Relaxed surfaces of NbSi2 (I4/mmm)

Miller indices refer to the conventional cell with roughly a = 3.2 Å, c = 8.4 Å. A slab's termination, or an adsorbate's site, needn't be the most stable one. Unless it was free, the lattice is the bulk crystal's, which may come from another functional.

A (110) slab with C added as an adsorbate (CNb12Si24), relaxed in RPBE with the first 18 atoms held:
37
Lattice="-6.9962 4.1465 0 -6.9962 -4.1465 0 0 0 21.7762" pbc="T T F"
Nb -9.328 0 6.124
Nb -4.664 0 6.124
Nb 0 0 6.124
Si -9.328 -2.761 6.214
Si -4.664 -2.761 6.214
Si -6.996 -1.385 6.214
Si -6.996 1.385 6.214
Si -9.328 2.761 6.214
Si -4.664 2.761 6.214
Si -6.996 -2.781 8.45
Si -9.328 -1.365 8.45
Si -4.664 -1.365 8.45
Nb -11.66 0 8.482
Nb -6.996 0 8.482
Nb -2.332 0 8.482
Si -9.328 1.365 8.45
Si -4.664 1.365 8.45
Si -6.996 2.781 8.45
Si -9.321 -2.752 10.843
Si -4.661 -2.741 10.822
Si -7.003 -1.347 10.772
Nb -9.345 0 10.785
Nb -4.649 0 10.81
Si -7.002 1.347 10.772
Si -4.661 2.741 10.822
Si -9.321 2.752 10.843
Nb -13.988 0 10.867
Si -6.852 -2.465 12.999
Si -6.854 2.465 12.999
Si -9.374 -1.295 13.116
Nb -11.709 0 13.082
Nb -7.02 0 13.091
Nb -2.238 0 13.106
Si -9.374 1.295 13.117
Si -4.585 -1.295 13.16
Si -4.585 1.295 13.159
C -0.026 0 13.612

A (110) slab with C added as an adsorbate (CNb12Si24), relaxed in RPBE with the first 18 atoms held:
37
Lattice="-6.9962 4.1465 0 -6.9962 -4.1465 0 0 0 21.7762" pbc="T T F"
Nb -9.328 0 6.124
Nb -4.664 0 6.124
Nb 0 0 6.124
Si -9.328 -2.761 6.214
Si -4.664 -2.761 6.214
Si -6.996 -1.385 6.214
Si -6.996 1.385 6.214
Si -9.328 2.761 6.214
Si -4.664 2.761 6.214
Si -6.996 -2.781 8.45
Si -9.328 -1.365 8.45
Si -4.664 -1.365 8.45
Nb -11.66 0 8.482
Nb -6.996 0 8.482
Nb -2.332 0 8.482
Si -9.328 1.365 8.45
Si -4.664 1.365 8.45
Si -6.996 2.781 8.45
Si -4.669 -2.763 10.826
Si -7.009 -1.396 10.828
Si -2.327 -1.373 10.815
Nb -9.333 -0.013 10.785
Nb -4.663 0.015 10.784
Si -6.986 1.388 10.833
Si -2.327 1.376 10.817
Si -4.667 2.766 10.829
Nb -6.994 4.144 10.805
Si -9.095 1.408 13.013
Si -7.046 -2.806 13.117
Si -9.31 -1.49 13.062
Si -4.853 -1.308 13.053
Nb -2.4 -0.098 13.139
Nb -7.01 -0.013 13.131
Si -4.689 1.452 13.09
Si -6.913 2.837 13.139
Nb -11.549 0.147 13.158
C -10.498 2.051 13.977

A (110) slab with O added as an adsorbate (Nb12OSi24), relaxed in RPBE with the first 18 atoms held:
37
Lattice="-6.9962 4.1465 0 -6.9962 -4.1465 0 0 0 21.7762" pbc="T T F"
Nb -9.328 0 6.124
Nb -4.664 0 6.124
Nb 0 0 6.124
Si -9.328 -2.761 6.214
Si -4.664 -2.761 6.214
Si -6.996 -1.385 6.214
Si -6.996 1.385 6.214
Si -9.328 2.761 6.214
Si -4.664 2.761 6.214
Si -6.996 -2.781 8.45
Si -9.328 -1.365 8.45
Si -4.664 -1.365 8.45
Nb -11.66 0 8.482
Nb -6.996 0 8.482
Nb -2.332 0 8.482
Si -9.328 1.365 8.45
Si -4.664 1.365 8.45
Si -6.996 2.781 8.45
Nb -6.987 -4.127 10.842
Si -4.676 -2.763 10.847
Si -7.003 -1.366 10.831
Nb -9.341 -0.011 10.819
Nb -4.661 0.011 10.77
Si -7.005 1.353 10.772
Si -2.33 1.371 10.847
Si -9.331 2.756 10.826
Si -4.655 2.759 10.812
Si -7.126 2.613 12.9
Si -4.71 -1.286 13.039
Si -4.649 1.403 13.04
Si -9.36 -1.383 13.137
Nb -6.991 0.018 13.117
Nb -2.399 -0.038 13.131
Si -9.435 1.335 13.096
Si -7.077 -2.686 13.208
Nb -11.73 -0.015 13.207
O -6.161 -3.474 14.45

A (110) slab with O added as an adsorbate (Nb12OSi24), relaxed in RPBE with the first 18 atoms held:
37
Lattice="-6.9962 4.1465 0 -6.9962 -4.1465 0 0 0 21.7762" pbc="T T F"
Nb -9.328 0 6.124
Nb -4.664 0 6.124
Nb 0 0 6.124
Si -9.328 -2.761 6.214
Si -4.664 -2.761 6.214
Si -6.996 -1.385 6.214
Si -6.996 1.385 6.214
Si -9.328 2.761 6.214
Si -4.664 2.761 6.214
Si -6.996 -2.781 8.45
Si -9.328 -1.365 8.45
Si -4.664 -1.365 8.45
Nb -11.66 0 8.482
Nb -6.996 0 8.482
Nb -2.332 0 8.482
Si -9.328 1.365 8.45
Si -4.664 1.365 8.45
Si -6.996 2.781 8.45
Nb -6.996 -4.144 10.805
Si -9.325 -2.758 10.818
Si -7.007 -1.382 10.835
Si -2.331 -1.36 10.813
Nb -9.338 0.012 10.807
Nb -4.655 -0.01 10.807
Si -11.661 1.361 10.813
Si -6.987 1.384 10.833
Si -4.669 2.76 10.819
Si -4.888 -1.464 12.984
Si -9.111 1.456 12.988
Si -7.04 -2.802 13.127
Si -9.279 -1.42 13.075
Nb -11.67 -0.036 13.104
Nb -2.329 0.03 13.101
Si -4.72 1.417 13.076
Si -6.959 2.796 13.118
Nb -6.999 -0.001 13.17
O -3.495 -2.062 13.965

A (110) slab with O added as an adsorbate (Nb12OSi24), relaxed in RPBE with the first 18 atoms held:
37
Lattice="-6.9962 4.1465 0 -6.9962 -4.1465 0 0 0 21.7762" pbc="T T F"
Nb -9.328 0 6.124
Nb -4.664 0 6.124
Nb 0 0 6.124
Si -9.328 -2.761 6.214
Si -4.664 -2.761 6.214
Si -6.996 -1.385 6.214
Si -6.996 1.385 6.214
Si -9.328 2.761 6.214
Si -4.664 2.761 6.214
Si -6.996 -2.781 8.45
Si -9.328 -1.365 8.45
Si -4.664 -1.365 8.45
Nb -11.66 0 8.482
Nb -6.996 0 8.482
Nb -2.332 0 8.482
Si -9.328 1.365 8.45
Si -4.664 1.365 8.45
Si -6.996 2.781 8.45
Si -11.652 -1.378 10.843
Si -6.988 -1.362 10.809
Si -2.336 -1.382 10.812
Nb -13.989 0 10.827
Nb -9.319 0 10.796
Nb -4.663 0 10.801
Si -11.652 1.378 10.843
Si -6.988 1.362 10.809
Si -2.336 1.382 10.812
Si -6.971 -2.767 13.066
Si -9.291 -1.397 13.051
Si -4.642 -1.351 13.103
Nb -11.556 0 13.135
Nb -7 0 13.134
Nb -2.335 0 13.141
Si -9.291 1.397 13.051
Si -4.642 1.351 13.103
Si -6.971 2.767 13.066
O -0.394 0 14.29

A (110) slab with O added as an adsorbate (Nb12OSi24), relaxed in RPBE with the first 18 atoms held:
37
Lattice="-6.9962 4.1465 0 -6.9962 -4.1465 0 0 0 21.7762" pbc="T T F"
Nb -9.328 0 6.124
Nb -4.664 0 6.124
Nb 0 0 6.124
Si -9.328 -2.761 6.214
Si -4.664 -2.761 6.214
Si -6.996 -1.385 6.214
Si -6.996 1.385 6.214
Si -9.328 2.761 6.214
Si -4.664 2.761 6.214
Si -6.996 -2.781 8.45
Si -9.328 -1.365 8.45
Si -4.664 -1.365 8.45
Nb -11.66 0 8.482
Nb -6.996 0 8.482
Nb -2.332 0 8.482
Si -9.328 1.365 8.45
Si -4.664 1.365 8.45
Si -6.996 2.781 8.45
Si -4.664 -2.726 10.814
Si -7.009 -1.37 10.825
Si -2.32 -1.37 10.825
Nb -13.981 0 10.798
Nb -9.339 0 10.798
Nb -4.664 0 10.824
Si -7.009 1.37 10.825
Si -2.32 1.37 10.825
Si -4.664 2.726 10.814
Si -6.977 -2.718 13.028
Si -9.347 -1.429 13.028
Si -9.347 1.429 13.028
Si -6.977 2.718 13.028
Si -4.664 -1.295 13.131
Nb -7.041 0 13.139
Nb -2.288 0 13.139
Si -4.664 1.295 13.131
Nb -11.66 0 13.532
O -11.66 0 15.275
